Relaxed structures: amorphous SiO2/HfO2 with an oxide layer of 75% Sc and 25% Ce

Each slab has the added oxide between SiO2 below and HfO2 above. Learned potentials melted, quenched and relaxed it. DFT then relaxed only its middle, for up to 12 steps.

A slab (Ce2Hf24O109Sc6Si24), relaxed in r2SCAN:
165
Lattice="10.5 0 0 0 10.5 0 0 0 29" pbc="T T F"
O 1.002 2.716 5.322
O 2.278 7.878 5.344
O 2.104 0.169 5.385
O 9.487 4.816 5.439
O 1.642 5.239 5.451
O 3.65 2.209 5.587
O 10.461 9.365 5.646
Si 2.14 1.703 5.937
Si 0.465 4.179 5.864
Si 1.547 9.244 5.926
O 4.192 6.049 6.029
Si 2.596 6.413 6.049
O 9.032 7.354 6.03
O 7.857 9.764 5.993
O 6.905 5.936 6.087
O 5.622 3.816 6.186
Si 8.516 5.862 6.3
O 6.033 1.217 6.359
Si 4.952 2.414 6.535
Si 9.152 8.893 6.458
Si 5.515 5.344 6.702
Si 6.982 0.121 7.061
O 0.287 3.91 7.454
O 1.738 9.137 7.529
O 2.01 1.713 7.573
O 2.138 6.531 7.604
O 8.753 5.523 7.864
O 6.092 9.52 7.891
O 8.085 0.843 8.044
O 4.447 2.524 8.085
O 9.304 9.105 8.094
O 5.449 5.414 8.338
Si 2.284 7.912 8.426
O 3.814 0.083 8.453
Si 3.244 1.565 8.615
Si 9.769 4.477 8.555
O 3.886 8.082 8.675
Si 4.805 9.402 8.862
Si 8.876 10.313 9.04
O 8.823 3.256 9.089
O 9.941 0.857 9.727
O 1.511 7.944 9.824
O 10.482 5.061 9.905
Si 5.596 5.554 9.933
O 3.033 1.691 10.225
Si 9.148 2.208 10.236
O 8.016 9.715 10.269
O 7.165 5.435 10.384
O 5.253 9.566 10.383
O 4.728 4.388 10.641
O 5.137 6.913 10.695
O 7.867 1.682 11.107
O 10.271 2.869 11.241
Si 1.41 8.391 11.377
Si 10.379 4.553 11.461
Si 7.827 0.113 11.639
O 1.35 9.97 11.645
Si 3.616 1.372 11.731
O 4.936 2.26 12.038
Si 7.48 5.533 11.986
O 0.139 7.615 12.043
Ce 5.197 8.414 12.14
Si 4.932 3.895 12.187
O 8.984 4.955 12.178
O 2.677 7.802 12.274
Sc 0.407 1.04 12.44
O 1.115 4.939 12.406
O 3.91 10.403 12.418
O 9.192 10.384 12.491
O 7.454 7.06 12.572
O 6.727 9.936 12.581
O 2.353 1.794 12.691
O 6.358 4.559 12.697
O 3.725 4.258 13.17
Sc 9.022 8.325 13.171
O 0.154 2.617 13.839
Hf 1.555 6.743 13.756
Hf 1.968 3.57 13.979
O 0.501 0.127 14.385
Ce 2.747 10.267 14.358
O 0.039 7.772 14.516
O 1.714 5.232 14.94
O 3.063 7.79 14.87
O 8.407 9.203 14.925
Sc 9.477 1.583 15.118
O 7.49 1.438 15.162
O 5.439 8.62 15.185
O 4.812 0.627 15.303
O 2.785 2.177 15.321
Hf 6.786 10.05 15.841
Si 4.316 7.693 15.981
Hf 10.257 9.205 15.976
Si 4.195 1.914 16.095
O 1.835 9.699 16.227
O 5.163 3.183 16.327
O 4.83 6.215 16.283
O 9.364 2.964 16.488
Sc 7.257 2.806 16.655
O 9.234 0.252 16.956
O 10.424 7.766 17.247
O 3.947 8.422 17.454
O 7.219 9.007 17.512
O 3.845 1.238 17.556
O 1.556 4.031 17.617
O 6.595 1.146 17.749
Sc 5.003 4.872 17.682
O 6.964 4.473 17.833
Hf 2.554 10.155 18.049
Hf 0.276 2.622 18.065
O 1.054 0.868 18.237
Hf 8.266 0.45 18.884
O 3.609 6.05 18.851
O 8.933 2.426 19.03
O 4.075 3.31 19.073
Hf 0.014 7.611 19.145
Hf 5.057 1.444 19.245
Hf 7.447 8.035 19.239
O 1.821 8.695 19.206
Hf 2.385 4.47 19.348
O 8.755 6.479 19.286
O 9.263 9.264 19.438
Sc 7.98 4.192 19.473
Hf 3.889 7.891 19.543
O 4.072 10.063 19.512
O 5.863 6.924 19.67
O 6.486 2.744 19.927
O 1.019 3.043 19.916
O 1.126 6.132 19.908
O 6.691 9.966 19.875
O 2.526 1.077 21.505
O 7.772 1.073 21.493
O 2.529 4.575 21.511
O 7.775 4.58 21.495
O 2.526 8.07 21.504
O 7.774 8.072 21.499
O 0.001 1.076 21.694
O 5.246 1.066 21.693
O 0.002 4.572 21.699
O 5.251 4.569 21.702
O 0 8.074 21.693
O 5.249 8.066 21.699
Hf 1.119 2.824 21.993
Hf 6.362 2.818 21.977
Hf 1.12 6.323 21.99
Hf 6.368 6.319 21.987
Hf 1.117 9.823 21.984
Hf 6.363 9.818 21.982
Hf 3.781 1.065 23.09
Hf 9.029 1.072 23.078
Hf 3.784 4.566 23.095
Hf 9.029 4.572 23.081
Hf 3.781 8.064 23.09
Hf 9.032 8.073 23.081
O 7.737 2.825 23.444
O 2.49 2.817 23.468
O 4.933 2.812 23.512
O 10.177 2.821 23.514
O 2.489 6.325 23.467
O 4.933 6.314 23.517
O 7.739 6.324 23.46
O 10.179 6.325 23.508
O 2.49 9.822 23.456
O 4.933 9.815 23.515
O 7.737 9.829 23.451
O 10.179 9.823 23.507

A slab (Ce2Hf24O109Sc6Si24), relaxed in r2SCAN:
165
Lattice="10.5 0 0 0 10.5 0 0 0 29" pbc="T T F"
O 3.56 4.599 5.24
O 1.228 3.155 5.443
O 6.222 5.467 5.495
O 5.62 2.829 5.567
O 1.014 5.761 5.593
O 0.452 0.403 5.838
Si 5.069 4.354 5.887
Si 2.032 4.522 5.892
O 8.871 6.285 5.908
O 6.392 0.08 5.951
O 6.923 8.059 6.016
O 0.21 8.219 6.098
Si 7.275 6.494 6.25
Si 0.953 1.858 6.404
Si 10.4 6.647 6.395
Si 6.131 1.59 6.519
Si 7.186 9.444 6.83
Si 10.399 9.663 6.771
O 8.786 9.761 6.941
O 2.431 1.623 7.014
O 7.603 1.926 7.078
O 10.278 2.245 7.458
O 4.848 4.446 7.494
O 2.263 4.556 7.504
O 5.017 1.381 7.672
O 8.531 4.134 7.834
O 7.056 6.276 7.841
Si 8.781 2.547 7.966
O 0.083 6.417 8.005
Si 3.51 1.493 8.206
O 0.661 9.747 8.216
O 6.623 9.384 8.366
Si 3.548 4.322 8.463
Si 7.683 5.137 8.772
O 3.064 0.186 9.015
O 3.448 2.837 9.11
Si 10.388 5.465 9.33
O 0.297 3.862 9.387
Si 1.54 10.318 9.409
O 8.925 2.071 9.505
O 6.822 4.058 9.699
O 3.409 5.434 9.664
O 8.838 5.735 9.763
O 6.436 1.306 9.868
Si 6.768 10.158 9.876
O 0.878 1.181 10.019
Si 10.385 2.467 10.13
O 1.771 9.011 10.276
O 0.904 5.999 10.439
O 8.274 9.836 10.568
Si 6.465 2.763 10.702
O 5.609 9.579 10.831
Si 2.408 5.7 10.95
O 5.034 3.325 11.285
O 10.188 2.785 11.675
Si 1.655 8.507 11.789
O 2.637 4.354 11.887
O 2.496 7.072 11.858
O 7.261 2.361 12.042
O 0.005 8.64 12.006
Si 8.947 9.229 11.957
Sc 4.444 10.318 12.155
O 3.458 1.568 12.291
Si 3.814 3.17 12.329
O 7.928 8.035 12.378
O 2.608 9.538 12.623
Si 10.396 3.297 13.163
O 8.928 10.359 13.165
O 0.225 4.88 13.381
Sc 7.609 1.336 13.656
O 5.736 0.106 13.836
O 1.181 2.58 13.858
O 3.878 3.568 13.883
Si 7.514 7.533 13.864
O 7.624 5.933 14.008
O 9.085 2.901 14.057
Sc 2.202 4.545 14.326
O 6.105 8.109 14.373
Ce 2.284 0.682 14.493
O 2.851 6.29 14.805
O 1.08 9.224 14.763
O 8.701 8.02 14.891
Si 5.464 9.457 15.021
Ce 9.442 5.73 15.127
O 3.871 9.139 15.117
Sc 9.677 9.761 15.243
O 8.183 0.843 15.63
Hf 2.314 7.905 15.705
O 3.708 1.135 15.802
O 0.443 0.91 15.929
Sc 9.698 2.587 15.974
O 0.5 4.277 16.028
O 0.541 6.924 16.097
O 6.006 9.799 16.521
O 8.458 4.253 16.629
O 9.477 9.53 17.369
O 2.246 9.574 17.451
Hf 7.56 0.37 17.599
O 2.628 6.981 17.596
Hf 4.012 0.493 17.72
O 5.849 1.483 17.741
O 5.781 4.251 17.717
O 2.547 4.433 17.715
Hf 0.913 5.634 17.699
O 5.9 6.812 17.697
O 9.329 1.657 17.772
O 9.245 6.514 17.758
O 2.274 1.605 17.875
Hf 0.614 0.328 17.996
Hf 7.442 5.433 17.975
Sc 4.216 5.475 18.153
O 7.504 9.274 18.909
O 0.396 4.068 19.012
Hf 9.34 8.099 19.033
O 4.281 9.337 18.956
Hf 5.816 2.888 19.222
Hf 2.353 3.051 19.23
Hf 5.87 8.08 19.215
Hf 2.41 8.253 19.174
Hf 9.297 2.893 19.345
O 7.671 4.092 19.437
O 0.571 9.295 19.377
O 0.741 6.802 19.494
O 4.091 1.548 19.598
O 7.598 1.507 19.628
O 4.122 4.059 19.627
O 0.534 1.563 19.713
O 7.605 6.823 19.69
O 4.1 6.873 19.714
O 2.351 2.697 21.324
O 5.854 2.701 21.321
O 9.345 2.704 21.325
O 2.367 7.947 21.317
O 5.86 7.95 21.317
O 9.353 7.951 21.323
O 2.356 0.171 21.513
O 5.86 0.174 21.512
O 9.358 0.174 21.515
O 2.359 5.419 21.516
O 5.859 5.422 21.519
O 9.359 5.425 21.526
Hf 0.607 1.287 21.806
Hf 4.107 1.288 21.801
Hf 7.607 1.293 21.804
Hf 0.612 6.535 21.806
Hf 4.111 6.538 21.803
Hf 7.608 6.541 21.809
Hf 2.357 3.951 22.909
Hf 5.856 3.951 22.909
Hf 9.355 3.952 22.913
Hf 2.361 9.2 22.901
Hf 5.86 9.203 22.901
Hf 9.359 9.204 22.906
O 0.601 2.655 23.279
O 4.106 2.657 23.276
O 7.6 2.659 23.282
O 0.611 5.097 23.339
O 4.105 5.101 23.334
O 7.606 5.102 23.338
O 0.616 7.906 23.273
O 4.115 7.908 23.274
O 7.605 7.91 23.281
O 0.609 10.346 23.332
O 4.109 10.35 23.326
O 7.611 10.353 23.329

A slab (Ce2Hf24O109Sc6Si24), relaxed in r2SCAN:
165
Lattice="10.5 0 0 0 10.5 0 0 0 29" pbc="T T F"
O 8.038 7.598 5.343
O 1.297 8.131 5.429
O 9.515 9.741 5.366
O 1.614 5.299 5.546
O 1.598 0.231 5.593
O 8.597 4.931 5.729
O 2.584 2.646 5.843
O 6.602 9.758 5.822
Si 0.568 9.525 5.926
Si 8.099 9.102 5.973
O 4.185 0.449 6.304
O 0.085 3.268 6.341
Si 8.619 6.443 6.307
Si 1.216 6.733 6.27
Si 2.69 1.112 6.426
Si 1.607 3.85 6.351
O 10.165 6.702 6.709
Si 9.147 3.828 6.805
O 7.977 2.748 6.971
Si 5.559 10.349 6.962
O 2.138 6.81 7.605
O 8.351 9.051 7.585
O 0.426 9.484 7.553
O 6.371 1.012 7.709
O 7.773 6.522 7.68
O 2.039 4.202 7.869
O 2.243 1.185 7.995
O 9.152 0.88 8.171
Si 7.746 1.691 8.166
O 5.19 9.317 8.194
O 9.245 4.48 8.313
Si 9.56 9.828 8.341
Si 2.451 5.575 8.617
O 6.657 4.666 8.94
Si 8.066 5.465 8.861
O 4.051 5.562 8.863
Si 2.547 1.222 9.576
O 3.745 0.206 9.846
O 7.534 2.024 9.762
Si 5.373 5.277 9.776
O 1.37 5.806 9.794
Si 4.929 9.64 9.773
O 9.844 9.473 9.883
O 3.181 2.614 10.111
O 8.56 6.092 10.261
O 1.206 0.819 10.433
O 6.332 10.204 10.356
O 6.026 6.569 10.532
O 4.358 8.515 10.797
O 1.715 8.831 10.91
Si 0.508 9.911 10.935
Si 6.846 1.13 10.954
O 4.953 4.294 10.953
Si 4.279 2.886 11.306
Si 7.435 6.665 11.336
Si 1.373 5.951 11.396
O 5.513 1.856 11.478
O 2.878 6.543 11.617
Si 3.023 8.169 11.631
O 7.807 8.177 11.707
O 0.836 4.501 11.928
O 7.902 0.834 12.171
O 0.376 6.858 12.35
O 10.238 10.076 12.368
O 7.673 5.738 12.627
O 3.502 2.953 12.681
Sc 9.551 5.311 12.892
Hf 8.166 9.411 13.125
O 2.898 8.544 13.214
Sc 9.856 1.482 13.273
O 9.612 3.46 13.776
Ce 1.827 3.585 13.751
O 1.237 1.481 13.863
O 6.374 9.266 13.914
O 2.531 5.577 14.245
Ce 1.531 7.678 14.532
O 9.169 8.316 14.531
O 4.098 0.079 14.694
O 8.842 0.653 14.791
O 9.928 5.906 14.906
Si 5.444 9.856 15.082
Sc 2.56 1.002 15.358
O 3.178 3.148 15.477
Si 9.052 7.149 15.65
O 6.414 0.539 15.772
Sc 9.409 4.065 15.805
Si 7.897 1.17 15.976
O 0.582 3.135 16.02
Sc 3.45 4.997 15.996
O 7.626 6.526 15.986
O 1.52 9.815 15.952
O 7.781 2.765 16.227
O 2.24 6.776 16.305
O 5.303 8.94 16.43
O 10.011 7.542 16.952
O 5.103 4.743 17.374
O 8.081 0.617 17.519
O 2.555 1.294 17.619
O 10.331 4.786 17.71
Sc 6.582 6.439 17.733
O 10.491 1.296 17.844
O 2.415 4.728 17.798
O 7.692 4.74 17.879
O 7.41 8.293 17.935
Hf 6.298 9.986 17.889
Hf 1.22 10.168 17.904
O 5.404 1.388 17.955
Hf 1.042 3.026 18.019
Hf 6.335 3.187 18.023
Hf 1.078 6.466 17.977
O 1.945 8.309 18.235
O 4.783 6.731 18.956
O 4.814 9.827 19.237
O 10.109 9.777 19.206
Hf 9.057 1.161 19.303
Hf 3.801 1.349 19.279
Hf 9.029 4.821 19.346
Hf 3.802 4.894 19.272
Hf 8.834 8.214 19.325
Hf 3.553 8.269 19.375
O 10.112 3.041 19.531
O 4.915 3.231 19.517
O 10.12 6.616 19.482
O 7.587 2.816 19.619
O 2.393 2.957 19.707
O 2.384 10.229 19.744
O 2.352 6.401 19.782
O 7.575 6.462 19.764
O 7.577 10.085 19.777
O 3.498 1.262 21.407
O 8.749 1.261 21.411
O 3.496 4.761 21.409
O 8.748 4.761 21.413
O 3.498 8.261 21.406
O 8.75 8.26 21.412
O 0.97 1.261 21.6
O 6.22 1.261 21.604
O 0.968 4.762 21.604
O 6.218 4.759 21.603
O 0.969 8.262 21.603
O 6.222 8.26 21.603
Hf 2.084 3.012 21.891
Hf 7.336 3.011 21.896
Hf 2.084 6.513 21.89
Hf 7.335 6.509 21.894
Hf 2.085 10.011 21.888
Hf 7.336 10.011 21.893
Hf 4.748 1.259 22.993
Hf 10.001 1.26 22.994
Hf 4.747 4.759 22.994
Hf 9.998 4.76 22.997
Hf 4.749 8.26 22.991
Hf 9.999 8.261 22.996
O 0.646 3.009 23.417
O 3.453 3.013 23.366
O 5.895 3.01 23.421
O 8.705 3.013 23.371
O 0.646 6.511 23.418
O 3.452 6.515 23.364
O 5.893 6.509 23.416
O 8.703 6.512 23.37
O 0.647 10.011 23.416
O 3.454 10.014 23.363
O 5.895 10.009 23.416
O 8.704 10.014 23.369

A slab (Ce2Hf24O109Sc6Si24), relaxed in r2SCAN:
165
Lattice="10.5 0 0 0 10.5 0 0 0 29" pbc="T T F"
O 3.55 8.438 5.339
O 6.117 7.909 5.401
O 0.806 8.001 5.534
O 8.722 7.001 5.572
O 2.307 5.9 5.78
O 5.354 0.035 5.998
O 6.654 5.325 6.042
Si 2.321 7.546 5.961
Si 4.986 8.916 6.026
Si 7.18 6.887 6.131
O 6.625 2.439 6.403
Si 10.06 7.42 6.438
Si 6.469 0.862 6.923
O 7.717 10.283 6.867
O 0.992 3.598 6.974
Si 6.401 3.985 6.984
Si 1.484 5.181 7.029
O 0.138 6.085 7.199
O 9.618 8.591 7.49
O 4.889 4.062 7.554
O 7.299 7.582 7.617
O 2.421 7.739 7.576
O 4.834 8.659 7.632
Si 8.091 9.01 7.854
O 7.447 4.266 8.183
Si 1.266 2.675 8.309
O 2.571 5.163 8.255
O 0.709 1.144 8.422
Si 3.432 8.661 8.426
O 2.777 10.134 8.419
O 6.251 1.048 8.548
O 2.889 2.609 8.5
Si 3.678 4.028 8.62
O 7.78 9.493 9.343
Si 1.59 0.145 9.395
O 0.544 3.496 9.493
Si 7.334 4.769 9.722
Si 6.774 0.152 9.851
O 3.59 8.087 9.892
O 0.638 9.488 9.951
O 4.068 4.276 10.154
O 6.149 5.794 10.192
O 8.724 5.315 10.266
O 6.936 3.401 10.501
O 2.27 0.785 10.73
O 9.833 7.5 10.797
O 5.622 9.998 10.762
O 7.672 0.994 10.907
Si 0.264 3.571 11.055
Si 4.947 5.233 11.136
Si 0.306 8.673 11.323
Si 7.858 2.483 11.418
O 9.381 2.882 11.435
Si 3.237 7.873 11.441
Si 9.55 6.078 11.457
O 0.418 5.109 11.556
O 3.91 6.394 11.699
O 1.67 7.841 11.767
O 1.302 2.784 11.964
Si 2.304 1.506 12.182
O 3.84 9.054 12.342
O 3.623 2.397 12.428
Si 5.318 9.746 12.361
O 5.229 4.401 12.472
O 10.17 9.532 12.492
O 8.969 6.13 12.916
O 7.353 2.721 12.958
O 6.211 8.606 13.076
O 5.39 0.607 13.183
Ce 2.72 4.653 13.242
O 2.015 0.592 13.465
Hf 5.246 2.585 13.589
Sc 9.501 10.056 14.284
O 1.66 3.447 14.437
Si 8.006 2.669 14.511
O 3.209 6.183 14.543
O 9.211 1.613 14.55
Si 6.612 8.332 14.647
O 4.18 3.76 14.776
Sc 8.794 6.178 14.878
O 6.961 6.777 14.851
O 8.696 4.056 14.988
O 7.843 9.309 14.964
O 6.609 2.304 15.225
Hf 2.295 0.107 15.405
O 0.361 9.961 15.645
Sc 10.423 3.083 15.739
O 10.122 7.354 15.737
O 2.485 8.644 15.742
O 5.381 8.556 15.758
O 3.891 1.337 15.898
Hf 3.786 7.238 16.052
Hf 2.884 3.145 16.242
O 1.355 1.716 16.256
O 1.06 4.577 16.454
Hf 0.644 8.394 17.048
Ce 5.93 1.533 17.419
O 4.529 3.506 17.525
O 9.779 2.564 17.558
O 4.905 6.565 17.629
O 2.373 6.84 17.627
O 2.178 10.218 17.738
O 7.174 3.211 17.828
O 7.476 6.511 17.823
O 7.09 10.179 17.795
Sc 6.394 8.206 17.932
O 2.033 3.13 18.225
Sc 6.141 4.957 18.227
O 10.096 9.866 18.203
Hf 0.72 1.225 18.317
Hf 0.919 5.288 18.292
O 10.39 7.046 18.44
O 4.511 1.34 19.081
O 4.71 8.631 19.061
Hf 8.625 3.066 19.314
O 9.868 4.678 19.321
Hf 3.594 3.228 19.435
Sc 8.684 6.471 19.421
Hf 3.609 6.782 19.376
Hf 3.313 10.083 19.417
Hf 8.471 10.271 19.372
O 4.679 4.97 19.658
O 7.624 8.403 19.746
O 7.297 1.42 19.809
O 9.82 1.395 19.756
O 2.206 5.112 19.828
O 2.071 1.266 19.907
O 7.389 4.819 19.88
O 2.276 8.366 19.907
O 3.324 3.155 21.517
O 8.573 3.152 21.515
O 3.325 6.644 21.515
O 8.573 6.649 21.515
O 3.327 10.145 21.511
O 8.579 10.147 21.515
O 0.794 3.148 21.706
O 6.044 3.149 21.709
O 0.795 6.647 21.706
O 6.045 6.647 21.711
O 0.799 10.148 21.713
O 6.05 10.146 21.703
Hf 1.911 1.399 21.996
Hf 7.162 1.399 21.991
Hf 1.914 4.898 21.997
Hf 7.163 4.898 21.997
Hf 1.914 8.396 21.993
Hf 7.165 8.397 21.997
Hf 4.576 3.148 23.102
Hf 9.825 3.148 23.1
Hf 4.576 6.646 23.103
Hf 9.827 6.647 23.1
Hf 4.579 10.145 23.095
Hf 9.826 10.147 23.102
O 0.47 1.399 23.525
O 3.279 1.4 23.466
O 5.721 1.395 23.516
O 8.527 1.401 23.468
O 0.474 4.895 23.523
O 3.28 4.905 23.476
O 5.724 4.894 23.527
O 8.531 4.905 23.473
O 0.476 8.395 23.523
O 3.283 8.398 23.465
O 5.726 8.399 23.523
O 8.533 8.4 23.472

A slab (Ce2Hf24O109Sc6Si24), relaxed in r2SCAN:
165
Lattice="10.5 0 0 0 10.5 0 0 0 29" pbc="T T F"
O 10.174 3.996 5.274
O 0.719 6.55 5.341
O 10.313 9.225 5.434
O 7.575 3.194 5.575
O 9.475 1.37 5.665
O 2.319 4.42 5.652
O 6.128 1.006 5.751
O 4.923 3.544 5.926
Si 0.816 5 5.906
Si 9.132 2.937 5.982
Si 0.765 8.012 6.045
O 2.261 8.677 6.105
O 4.152 6.164 6.194
Si 10.264 0.127 6.318
Si 6.217 2.586 6.253
O 5.412 8.695 6.328
Si 3.755 4.588 6.425
O 3.888 0.28 6.505
O 1.303 0.606 6.534
Si 5.433 10.312 6.646
Si 2.505 10.096 6.907
Si 4.936 7.294 7.071
O 0.504 5.069 7.504
O 6.242 6.45 7.518
O 9.269 3.171 7.586
O 0.287 7.834 7.589
O 9.679 10.195 7.781
O 6.409 2.52 7.878
O 8.171 8.088 7.939
O 3.454 4.271 7.988
O 6.099 10.469 8.129
Si 9.619 8.668 8.339
Si 9.75 4.507 8.371
O 4.032 7.667 8.375
O 8.523 5.543 8.497
Si 7.463 6.754 8.511
O 2.544 9.824 8.499
Si 6.594 1.3 8.939
O 1.818 2.638 9.034
Si 2.765 3.917 9.354
Si 3.144 8.588 9.401
O 8.053 0.941 9.626
O 1.959 5.189 9.816
O 9.539 9.016 9.92
O 9.916 4.165 9.956
O 6.87 7.067 9.984
O 1.856 7.775 9.985
O 0.274 0.771 10.057
O 5.67 1.544 10.247
Si 9.323 0.1 10.33
Si 1.512 1.727 10.343
O 3.918 3.492 10.449
O 3.012 0.996 10.631
O 3.933 9.065 10.736
Si 1.684 6.399 10.819
Si 4.279 2.003 10.95
Si 9.649 4.957 11.385
O 0.172 6.239 11.368
O 1.407 2.681 11.591
O 8.103 5.5 11.556
Si 6.968 6.679 11.558
O 9.033 0.131 11.912
O 2.815 6.276 11.936
O 5.493 6.19 12.096
O 4.581 1.791 12.524
O 7.322 7.964 12.479
O 9.933 3.96 12.607
Ce 3.507 9.948 12.664
Si 4.084 6.527 12.896
Ce 7.334 1.162 12.967
O 1.466 0.363 13.314
Sc 0.915 2.52 13.429
O 3.878 8.045 13.44
O 5.757 9.908 13.409
O 6.866 3.028 13.603
O 10.413 8.269 13.722
O 9.351 1.72 13.925
Sc 4.629 3.501 13.909
Si 6.871 8.737 13.865
O 4.008 5.451 14.087
Hf 10.139 10.195 14.094
O 2.591 3.236 14.161
O 8.97 5.925 14.223
O 8.047 9.83 14.26
Sc 8.864 3.784 14.358
Si 10.249 6.911 14.58
O 1.179 6.206 14.756
O 6.553 7.68 15.028
Sc 2.336 4.796 15.381
O 0.141 3.748 15.588
O 4.713 3.614 15.772
Sc 7.698 6.203 15.88
O 0.074 0.087 15.953
O 8.021 4.217 16.066
O 9.643 7.368 16.051
O 3.176 5.33 17.313
Hf 9.698 3.93 17.38
O 8.707 2.087 17.545
O 5.917 5.799 17.483
O 6.058 2.121 17.623
O 3.719 9.292 17.616
O 6.267 9.368 17.586
O 3.545 2.051 17.688
Hf 4.799 3.863 17.684
O 8.55 5.869 17.746
Hf 10.061 0.611 17.79
Sc 5.107 7.67 17.852
O 9.158 9.233 17.916
Hf 9.965 7.326 18.029
Hf 5.012 0.465 18.064
O 0.615 2.554 18.183
O 0.5 5.376 18.238
O 1.284 7.695 18.725
O 1.221 0.183 18.891
Hf 2.292 5.77 19.034
Hf 2.254 2.061 19.142
Hf 7.445 2.246 19.164
Hf 7.227 5.661 19.238
Hf 2.521 9.178 19.174
Hf 7.562 9.272 19.192
O 6.133 3.953 19.338
O 6.364 7.538 19.379
O 8.713 3.946 19.54
O 3.254 3.951 19.541
O 3.65 7.35 19.543
O 6.324 0.463 19.565
O 8.852 0.551 19.647
O 3.65 0.443 19.687
O 8.857 7.44 19.717
O 2.4 2.207 21.294
O 7.651 2.209 21.299
O 2.392 5.693 21.297
O 7.642 5.693 21.299
O 2.399 9.197 21.296
O 7.651 9.197 21.297
O 4.926 2.202 21.492
O 10.175 2.199 21.489
O 4.918 5.701 21.498
O 10.168 5.695 21.494
O 4.921 9.198 21.493
O 10.175 9.194 21.486
Hf 9.061 0.446 21.779
Hf 3.81 0.452 21.781
Hf 3.804 3.95 21.784
Hf 9.051 3.946 21.785
Hf 3.804 7.449 21.785
Hf 9.056 7.445 21.782
Hf 1.142 2.198 22.877
Hf 6.393 2.201 22.882
Hf 1.137 5.694 22.881
Hf 6.388 5.699 22.885
Hf 1.141 9.194 22.877
Hf 6.391 9.198 22.879
O 2.433 0.45 23.245
O 7.684 0.451 23.246
O 5.244 0.45 23.307
O 10.494 0.444 23.304
O 2.428 3.947 23.255
O 5.237 3.95 23.313
O 7.678 3.95 23.26
O 10.487 3.945 23.311
O 2.429 7.446 23.252
O 7.681 7.447 23.25
O 10.49 7.447 23.309
O 5.24 7.453 23.314
